Relaxed surfaces of SiSe (Cmc21)

Miller indices refer to the conventional cell with roughly a = 3.7 Å, b = 11.1 Å, c = 4.6 Å. A slab's termination, or an adsorbate's site, needn't be the most stable one. Unless it was free, the lattice is the bulk crystal's, which may come from another functional.

A (111) slab (24 Se and 24 Si atoms), relaxed in r2SCAN+D4 with the first 24 atoms held:
48
Lattice="7.2803 0 0 0.1177 8.9338 0 0 0 30.3831" pbc="T T F"
Se 3.016 2.649 11.446
Se 6.715 7.116 11.446
Si 0.549 0.28 11.763
Si 4.248 4.747 11.763
Se 6.428 3.589 11.977
Se 2.846 8.056 11.977
Si 4.402 0.854 12.444
Si 0.821 5.321 12.444
Se 0.238 0.422 14.193
Se 3.937 4.889 14.193
Si 1.47 2.52 14.511
Si 5.169 6.987 14.511
Se 3.65 1.362 14.724
Se 7.349 5.829 14.724
Si 5.323 3.094 15.192
Si 1.742 7.561 15.192
Se 1.159 2.662 16.94
Se 4.858 7.129 16.94
Si 5.972 0.293 17.258
Si 2.391 4.76 17.258
Se 4.571 3.602 17.471
Se 0.99 8.068 17.471
Si 2.545 0.867 17.939
Si 6.244 5.334 17.939
Si 7.056 8.744 7.794
Se 1.947 0.406 8.454
Se 5.971 4.839 8.549
Si 2.186 2.771 9.084
Se 2.091 5.873 9.089
Si 7.229 6.701 9.137
Se 5.667 1.271 9.231
Si 3.485 7.698 9.61
Si 7.035 3.074 9.659
Se 5.844 0.476 19.747
Se 2.349 4.93 19.772
Si 5.95 2.915 20.036
Si 2.48 7.383 20.111
Se 5.761 5.944 20.276
Se 2.042 1.5 20.4
Si 0.44 6.724 21.205
Si 3.993 2.391 21.369
Si 4.779 0.162 21.839
Si 1.318 4.592 21.891
Se 6.936 3.047 22.442
Se 3.397 7.51 22.4
Si 1.274 1.184 22.799
Se 6.889 8.327 22.915
Se 3.184 3.838 23.048

A (010) slab (6 Se and 6 Si atoms), relaxed in r2SCAN+D4 with the first 4 atoms held:
12
Lattice="3.6623 0 0 0 4.4971 0 0 0 27.4383" pbc="T T F"
Si 1.831 2.253 12.375
Se 0 3.859 12.671
Se 1.831 1.61 14.768
Si 0 0.004 15.064
Si 0 1.691 7.065
Se 1.831 3.33 7.271
Se 0 1.108 9.444
Si 1.831 3.97 9.646
Si 0 1.721 17.793
Se 1.831 3.356 17.994
Se 0 1.081 20.167
Si 1.831 3.94 20.373

A (111) slab (12 Se and 12 Si atoms), relaxed in r2SCAN+D4 with the first 8 atoms held:
24
Lattice="5.7996 0 0 1.1563 5.6073 0 0 0 28.6345" pbc="T T F"
Se 1.836 0.633 12.444
Si 5.234 0.244 12.762
Se 4.736 2.662 12.975
Si 2.334 2.845 13.443
Se 6.479 5.521 15.192
Si 4.078 5.132 15.509
Se 2.423 1.943 15.723
Si 5.821 2.126 16.19
Se 1.564 2.348 7.164
Si 4.921 2.009 7.268
Se 4.461 4.354 7.857
Si 2.082 4.62 8.208
Si 1.955 1.351 9.35
Se 4.506 1.401 9.636
Se 1.605 3.557 10.389
Si 4.885 3.696 10.411
Si 1.72 3.206 18.073
Se 3.643 4.694 18.061
Se 5.14 1.142 18.857
Si 3.183 2.09 19.66
Si 4.261 4.122 20.258
Se 6.446 3.902 20.936
Si 5.632 0.668 21.193
Se 2.35 0.499 21.361

A (011) slab (14 Se and 14 Si atoms), relaxed in r2SCAN+D4 with the first 10 atoms held:
28
Lattice="3.6623 0 0 0 11.7442 0 0 0 27.9599" pbc="T T F"
Se 0 7.165 11.427
Si 0 1.265 12.134
Se 1.831 9.963 12.701
Si 1.831 4.61 13.181
Se 1.831 2.154 13.504
Si 1.831 7.998 14.211
Se 0 4.952 14.778
Si 0 11.343 15.259
Se 0 8.887 15.581
Si 0 2.987 16.288
Se 0 5.074 6.588
Si 0 8.772 7.316
Si 1.831 5.357 8.016
Se 1.831 7.697 8.599
Se 1.831 0.041 9.123
Si 1.831 3.257 9.174
Si 0 10.318 9.178
Se 0 3.478 10.799
Si 0 9.286 11.319
Se 1.831 0.003 16.895
Se 1.831 4.143 17.742
Si 1.831 7.454 17.913
Si 1.831 9.908 18.398
Si 0 3.732 19.378
Se 0 7.106 19.456
Se 0 10.641 19.817
Si 0 1.384 19.966
Se 1.831 1.541 21.433

A (021) slab (10 Se and 10 Si atoms), relaxed in r2SCAN+D4 with the first 8 atoms held:
20
Lattice="3.6623 0 0 -1.8311 7.0462 0 0 0 29.1884" pbc="T T F"
Se 1.831 5.179 11.459
Se 1.831 1.182 11.852
Si 0 3.255 13.889
Si 0 6.796 13.874
Se 0 1.003 14.921
Se 1.831 4.052 15.314
Si 1.831 2.62 17.336
Si 0 6.125 17.351
Si 1.831 6.007 6.956
Se 1.831 2.371 8.014
Si 0 0.931 8.29
Se 0 5.517 8.525
Si -0.001 3.861 10.45
Si 0 0.322 10.601
Se 0 3.884 18.356
Se 1.831 6.953 18.702
Si 1.832 1.962 20.691
Si 1.831 5.488 20.704
Se 0 6.721 21.742
Se 0.001 2.708 21.999
